Relaxed structures: Pm-3m Ba3SnO(110) on R3m MoS2(0001)

2 cells of Ba3SnO(110) on 10 of MoS2(0001), with [001] along [10-10]; the film is strained by +3.3% and +1.2% in the plane and −1.1% along its normal. The learned potential PET-MAD placed the film on the substrate, for up to three pairs of terminations. DFT then relaxed up to 6 Å on each side of the interface, with the rest of the substrate held and the rest of the film rigid, and the same atoms of each slab alone.

The interface (18 Ba, 40 Mo, 6 O, 80 S and 6 Sn atoms), relaxed in r2SCAN+rVV10:
150
Lattice="0 5.5037 0 -15.8878 0 0 0 0 48" pbc="T T F"
S -14.301 0.926 6.593
S -11.123 0.926 6.593
S -7.946 0.926 6.593
S -4.768 0.926 6.593
S -1.591 0.926 6.593
S -12.712 3.678 6.593
S -9.535 3.678 6.593
S -6.357 3.678 6.593
S -3.18 3.678 6.593
S -0.002 3.678 6.593
Mo -12.713 0.008 8.148
Mo -9.535 0.008 8.148
Mo -6.358 0.008 8.148
Mo -3.18 0.008 8.148
Mo -0.003 0.008 8.148
Mo -14.302 2.76 8.148
Mo -11.124 2.76 8.148
Mo -7.946 2.76 8.148
Mo -4.769 2.76 8.148
Mo -1.591 2.76 8.148
S -14.301 0.927 9.702
S -11.123 0.927 9.702
S -7.946 0.927 9.702
S -4.768 0.927 9.702
S -1.591 0.927 9.702
S -12.712 3.679 9.702
S -9.535 3.679 9.702
S -6.357 3.679 9.702
S -3.179 3.679 9.702
S -0.002 3.679 9.702
S -12.71 0 12.737
S -9.533 0 12.737
S -6.355 0 12.737
S -3.178 0 12.737
S 0 0 12.737
S -14.299 2.752 12.737
S -11.121 2.752 12.737
S -7.944 2.752 12.737
S -4.766 2.752 12.737
S -1.589 2.752 12.737
Mo -12.71 1.835 14.291
Mo -9.533 1.835 14.291
Mo -6.355 1.835 14.291
Mo -3.178 1.835 14.291
Mo 0 1.835 14.291
Mo -14.299 4.586 14.291
Mo -11.121 4.586 14.291
Mo -7.944 4.586 14.291
Mo -4.766 4.586 14.291
Mo -1.589 4.586 14.291
S -12.71 0 15.846
S -9.533 0 15.846
S -6.355 0 15.846
S -3.178 0 15.846
S 0 0 15.846
S -14.299 2.752 15.846
S -11.121 2.752 15.846
S -7.944 2.752 15.846
S -4.766 2.752 15.846
S -1.589 2.752 15.846
S -12.71 1.835 18.939
S -9.533 1.835 18.939
S -6.355 1.835 18.939
S -3.178 1.835 18.939
S 0 1.835 18.939
S -14.299 4.586 18.939
S -11.121 4.586 18.939
S -7.944 4.586 18.939
S -4.766 4.586 18.939
S -1.589 4.586 18.939
Mo -14.299 0.917 20.493
Mo -11.121 0.917 20.493
Mo -7.944 0.917 20.493
Mo -4.766 0.917 20.493
Mo -1.589 0.917 20.493
Mo -12.71 3.669 20.493
Mo -9.533 3.669 20.493
Mo -6.355 3.669 20.493
Mo -3.178 3.669 20.493
Mo 0 3.669 20.493
S -12.71 1.835 22.049
S -9.533 1.835 22.049
S -6.355 1.835 22.049
S -3.178 1.835 22.049
S 0 1.835 22.049
S -14.299 4.586 22.049
S -11.121 4.586 22.049
S -7.944 4.586 22.049
S -4.766 4.586 22.049
S -1.589 4.586 22.049
S -14.299 0.913 25.102
S -11.111 0.901 25.107
S -7.935 0.907 25.097
S -4.776 0.922 25.095
S -1.565 0.924 25.091
S -12.704 3.646 25.109
S -9.523 3.647 25.107
S -15.877 3.668 25.096
S -6.359 3.664 25.106
S -3.169 3.678 25.09
Mo -3.167 0.025 26.631
Mo -4.762 2.756 26.646
Mo -1.57 2.76 26.648
Mo -12.718 5.486 26.648
Mo -14.308 2.747 26.662
Mo -11.109 2.739 26.664
Mo -7.937 2.728 26.665
Mo -15.879 5.489 26.662
Mo -9.504 5.482 26.655
Mo -6.361 5.499 26.66
S -14.294 0.908 28.228
S -11.113 0.855 28.185
S -7.941 0.9 28.242
S -4.764 0.911 28.212
S -1.574 0.913 28.206
S -15.886 3.668 28.241
S -12.726 3.667 28.226
S -9.507 3.664 28.226
S -6.344 3.661 28.229
S -3.169 3.721 28.169
Ba -3.162 2.153 30.787
Ba -11.133 2.475 30.783
Ba -6.273 5.285 31.388
Ba -14.194 4.869 31.46
O -5.437 2.004 32.058
O -13.403 2.61 32.086
Sn -1.894 4.946 32.569
Sn -9.848 5.178 32.564
Ba -0.006 2.266 34.134
Ba -7.954 2.359 34.133
Ba -12.084 2.342 34.171
Ba -4.151 2.272 34.163
O -9.825 2.311 36.088
O -1.881 2.311 36.088
Sn -13.802 5.061 36.09
Ba -9.828 5.063 36.088
Sn -5.858 5.061 36.09
Ba -1.884 5.063 36.088
Ba -12.054 2.313 37.74
Ba -4.11 2.313 37.74
Ba -8.094 2.308 38.229
Ba -0.15 2.308 38.229
Sn -9.984 5.06 39.724
Sn -2.04 5.06 39.724
O -13.4 2.308 39.901
O -5.456 2.308 39.901
Ba -13.875 5.064 39.89
Ba -5.931 5.064 39.89
Ba -11.371 2.309 41.368
Ba -3.428 2.309 41.368

The strained slab of Pm-3m Ba3SnO(110) alone (18 Ba, 6 O and 6 Sn atoms), relaxed in r2SCAN+rVV10:
30
Lattice="0 5.5037 0 -15.8878 0 0 0 0 24" pbc="T T F"
Ba -11.194 2.342 6.671
Ba -3.234 2.255 6.665
O -5.299 2.144 8.07
O -13.26 2.447 8.081
Ba -13.906 4.976 8.115
Ba -5.95 5.133 8.112
Sn -1.963 5.017 8.429
Sn -9.916 5.086 8.43
Ba -8.016 2.325 10.114
Ba -0.066 2.278 10.112
Ba -11.973 2.28 10.229
Ba -4.022 2.321 10.225
O -9.832 2.303 12.045
O -1.888 2.303 12.045
Sn -13.809 5.053 12.048
Ba -9.836 5.054 12.046
Sn -5.866 5.053 12.048
Ba -1.892 5.054 12.046
Ba -12.061 2.304 13.697
Ba -4.117 2.304 13.697
Ba -8.102 2.299 14.186
Ba -0.158 2.299 14.186
Sn -9.992 5.051 15.682
Sn -2.048 5.051 15.682
Ba -13.883 5.055 15.847
Ba -5.939 5.055 15.847
O -13.407 2.299 15.859
O -5.463 2.299 15.859
Ba -11.379 2.3 17.325
Ba -3.435 2.3 17.325
